Relaxed surfaces of Ba2ScReO6 (Fm-3m)

Miller indices refer to the conventional cell with roughly a = 8.2 Å. A slab's termination, or an adsorbate's site, needn't be the most stable one. Unless it was free, the lattice is the bulk crystal's, which may come from another functional.

A (100) slab (8 Ba, 24 O, 4 Re and 4 Sc atoms), relaxed in RPBE with the first 20 atoms held:
40
Lattice="5.8597 0 0 0 11.7164 0 0 0 22.0924" pbc="T T F"
Sc 0 0 10.049
O 1.519 1.52 10.048
O 4.34 1.52 10.048
Re 2.93 2.929 10.049
O 1.519 4.338 10.049
O 4.34 4.338 10.049
Sc 0 5.858 10.049
O 1.519 7.378 10.048
O 4.34 7.378 10.048
Re 2.93 8.787 10.049
O 1.519 10.197 10.049
O 4.34 10.197 10.049
O 2.93 2.931 12.043
O 2.93 8.789 12.043
Ba 2.93 0.001 12.12
Ba 0 2.929 12.121
Ba 2.93 5.86 12.12
Ba 0 8.787 12.121
O 0 0 12.198
O 0 5.858 12.198
O 0 5.855 7.998
O 0 11.713 7.998
Ba 2.93 0 8.131
Ba 0 2.93 8.131
O 2.93 2.927 8.071
Ba 2.93 5.859 8.131
Ba 0 8.788 8.131
O 2.93 8.786 8.071
Re 0 0.002 14.082
Sc 2.93 2.931 14.095
Re 0 5.86 14.082
Sc 2.93 8.789 14.095
O 1.384 1.385 14.165
O 4.476 1.385 14.165
O 1.384 4.476 14.166
O 4.476 4.476 14.166
O 1.384 7.243 14.165
O 4.476 7.243 14.165
O 1.384 10.334 14.166
O 4.476 10.334 14.166

A (100) slab (8 Ba, 24 O, 4 Re and 4 Sc atoms), relaxed in RPBE with the first 20 atoms held:
40
Lattice="5.8597 0 0 0 11.7164 0 0 0 22.0924" pbc="T T F"
O 1.384 1.385 6.678
O 4.476 1.385 6.678
Sc 2.93 2.931 6.747
O 1.384 4.476 6.676
O 4.476 4.476 6.676
O 1.384 7.243 6.678
O 4.476 7.243 6.678
Sc 2.93 8.789 6.747
O 1.384 10.334 6.676
O 4.476 10.334 6.676
Re 0 0.002 6.76
Re 0 5.86 6.76
O 0 0 8.645
O 0 5.858 8.645
Ba 2.93 0.001 8.722
Ba 0 2.929 8.722
Ba 2.93 5.86 8.722
Ba 0 8.787 8.722
O 2.93 2.931 8.799
O 2.93 8.789 8.799
O 1.51 4.349 10.849
O 4.35 4.349 10.849
O 1.51 10.207 10.849
O 4.35 10.207 10.849
O 1.51 1.51 10.851
O 4.35 1.51 10.851
Re 2.93 2.93 10.856
O 1.51 7.368 10.851
O 4.35 7.368 10.851
Re 2.93 8.788 10.856
Sc 0 0.001 10.969
Sc 0 5.859 10.969
Ba 2.93 0.001 12.771
Ba 0 2.931 12.771
O 2.93 2.928 12.835
Ba 2.93 5.859 12.771
Ba 0 8.789 12.771
O 2.93 8.786 12.835
O 0 5.856 12.97
O 0 11.714 12.97

A (100) slab with H added as an adsorbate (8 Ba, 1 H, 24 O, 4 Re and 4 Sc atoms, net moment 0.5 μB), relaxed in RPBE with the first 20 atoms held:
41
Lattice="5.8597 0 0 0 11.7164 0 0 0 22.0924" pbc="T T F"
O 0 5.855 6.748
O 0 11.713 6.748
O 2.93 2.927 6.821
O 2.93 8.786 6.821
Ba 2.93 0 6.881
Ba 0 2.93 6.881
Ba 2.93 5.859 6.881
Ba 0 8.788 6.881
Sc 0 0 8.799
O 1.519 1.52 8.798
O 4.34 1.52 8.798
Re 2.93 2.929 8.799
O 1.519 4.338 8.799
O 4.34 4.338 8.799
Sc 0 5.858 8.799
O 1.519 7.378 8.798
O 4.34 7.378 8.798
Re 2.93 8.787 8.799
O 1.519 10.197 8.799
O 4.34 10.197 8.799
O 2.93 2.931 10.887
O 2.93 8.788 10.886
O 0 11.713 10.901
Ba 2.93 0 10.995
Ba 0 2.838 10.993
O 0 5.855 10.965
Ba 2.93 5.858 10.973
Ba 0 8.872 10.987
Re 0 5.855 12.849
Sc 2.93 2.935 12.909
Sc 2.93 8.776 12.909
O 1.372 1.368 12.971
O 4.488 1.368 12.971
O 1.38 4.478 12.967
O 4.48 4.478 12.967
O 1.38 7.232 12.965
O 4.48 7.232 12.965
O 1.37 10.342 12.976
O 4.49 10.342 12.976
Re 0 11.712 13.024
H 0 0.006 14.716

A (100) slab (8 Ba, 24 O, 4 Re and 4 Sc atoms), relaxed in RPBE with the first 20 atoms held:
40
Lattice="5.8597 0 0 0 11.7164 0 0 0 22.0924" pbc="T T F"
O 0 5.855 6.748
O 0 11.713 6.748
O 2.93 2.927 6.821
O 2.93 8.786 6.821
Ba 2.93 0 6.881
Ba 0 2.93 6.881
Ba 2.93 5.859 6.881
Ba 0 8.788 6.881
Sc 0 0 8.799
O 1.519 1.52 8.798
O 4.34 1.52 8.798
Re 2.93 2.929 8.799
O 1.519 4.338 8.799
O 4.34 4.338 8.799
Sc 0 5.858 8.799
O 1.519 7.378 8.798
O 4.34 7.378 8.798
Re 2.93 8.787 8.799
O 1.519 10.197 8.799
O 4.34 10.197 8.799
O 2.93 2.93 10.878
O 2.93 8.787 10.88
O 0 -0.001 10.971
Ba 2.93 0 10.994
Ba 0 2.927 10.992
O 0 5.858 10.97
Ba 2.93 5.858 10.994
Ba 0 8.786 10.993
Sc 2.93 2.927 12.9
Re 0 5.856 12.87
Sc 2.93 8.785 12.902
Re 0 11.714 12.871
O 1.385 1.381 12.966
O 4.475 1.381 12.966
O 1.384 4.473 12.969
O 4.476 4.473 12.969
O 1.385 7.24 12.969
O 4.475 7.24 12.969
O 1.384 10.332 12.972
O 4.476 10.332 12.972
